Relaxed structures: Cmcm ZrSi2(010) on I4/mcm TlInTe2(110)

10 cells of ZrSi2(010) on 3 of TlInTe2(110), with [001] along [001]; the film is strained by −1.3% and −1.7% in the plane and +1.4% along its normal. The learned potential PET-MAD placed the film on the substrate, for up to three pairs of terminations. DFT then relaxed up to 6 Å on each side of the interface, with the rest of the substrate held and the rest of the film rigid, and the same atoms of each slab alone.

The strained slab of Cmcm ZrSi2(010) alone (80 Si and 40 Zr atoms), relaxed in r2SCAN+rVV10:
120
Lattice="3.7156 6.2025 0 -17.3886 6.2025 0 0 0 25.92" pbc="T T F"
Si -1.478 0.873 6.637
Si -4.584 2.733 6.637
Si -2.102 3.353 6.624
Si -10.172 3.974 6.624
Si 0.38 3.974 6.637
Si -7.69 4.594 6.637
Si -5.208 5.214 6.624
Si -13.279 5.835 6.624
Si -2.727 5.835 6.637
Si -10.797 6.455 6.637
Si -0.245 6.455 6.624
Si -8.315 7.075 6.624
Si -16.385 7.695 6.624
Si -5.833 7.695 6.637
Si -13.903 8.316 6.637
Si -3.351 8.315 6.624
Si -11.421 8.936 6.624
Si -8.939 9.556 6.637
Si -14.527 10.796 6.624
Si -12.045 11.417 6.637
Zr -3.033 1.803 8.884
Zr -6.139 3.663 8.884
Zr -1.175 4.904 8.884
Zr -9.245 5.524 8.884
Zr -4.281 6.765 8.884
Zr -12.351 7.385 8.884
Zr -7.387 8.625 8.884
Zr -15.457 9.246 8.884
Zr -10.493 10.486 8.884
Zr -13.599 12.347 8.884
Si -0.551 2.423 9.603
Si -3.657 4.284 9.603
Si -11.727 4.904 9.603
Si 1.307 5.524 9.603
Si -6.763 6.144 9.603
Si -14.833 6.765 9.603
Si -1.799 7.385 9.603
Si -9.869 8.005 9.603
Si -4.905 9.246 9.603
Si -12.975 9.866 9.603
Si -1.48 0.872 11.175
Si -4.586 2.733 11.175
Si 0.378 3.973 11.175
Si -7.693 4.593 11.175
Si -2.729 5.834 11.175
Si -10.799 6.454 11.175
Si -5.835 7.694 11.175
Si -13.905 8.315 11.175
Si -8.941 9.555 11.175
Si -12.047 11.416 11.175
Zr -2.104 3.354 12.004
Zr -10.174 3.974 12.004
Zr -5.21 5.215 12.004
Zr -13.28 5.835 12.004
Zr -0.246 6.455 12.004
Zr -8.316 7.076 12.004
Zr -16.387 7.696 12.004
Zr -3.352 8.316 12.004
Zr -11.422 8.936 12.004
Zr -14.529 10.797 12.004
Si -3.032 1.803 14.158
Si -0.55 2.422 14.158
Si -6.138 3.664 14.158
Si -3.656 4.283 14.158
Si -11.726 4.903 14.158
Si -1.174 4.904 14.158
Si -9.245 5.524 14.158
Si 1.308 5.524 14.158
Si -6.762 6.144 14.158
Si -14.832 6.764 14.158
Si -4.281 6.765 14.158
Si -12.351 7.385 14.158
Si -1.798 7.384 14.158
Si -9.868 8.005 14.158
Si -7.387 8.626 14.158
Si -15.457 9.246 14.158
Si -4.904 9.245 14.158
Si -12.974 9.865 14.158
Si -10.493 10.486 14.158
Si -13.599 12.347 14.158
Zr -1.481 0.872 16.283
Zr -4.587 2.732 16.283
Zr 0.377 3.973 16.283
Zr -7.693 4.593 16.283
Zr -2.729 5.834 16.283
Zr -10.8 6.454 16.283
Zr -5.835 7.694 16.283
Zr -13.906 8.315 16.283
Zr -8.942 9.555 16.283
Zr -12.048 11.416 16.283
Si -2.106 3.353 17.217
Si -10.176 3.974 17.217
Si -5.212 5.214 17.217
Si -13.282 5.834 17.217
Si -0.248 6.455 17.217
Si -8.318 7.075 17.217
Si -16.388 7.695 17.217
Si -3.354 8.315 17.217
Si -11.424 8.936 17.217
Si -14.53 10.796 17.217
Si -3.034 1.805 18.91
Si -6.14 3.665 18.91
Si -1.176 4.906 18.91
Si -9.246 5.526 18.91
Si -4.282 6.767 18.91
Si -12.352 7.387 18.91
Si -7.388 8.627 18.91
Si -15.459 9.248 18.91
Si -10.495 10.488 18.91
Si -13.601 12.349 18.91
Zr -0.553 2.424 19.267
Zr -3.659 4.285 19.267
Zr -11.729 4.905 19.267
Zr 1.305 5.525 19.267
Zr -6.766 6.146 19.267
Zr -14.836 6.766 19.267
Zr -1.802 7.386 19.267
Zr -9.872 8.006 19.267
Zr -4.908 9.247 19.267
Zr -12.978 9.867 19.267
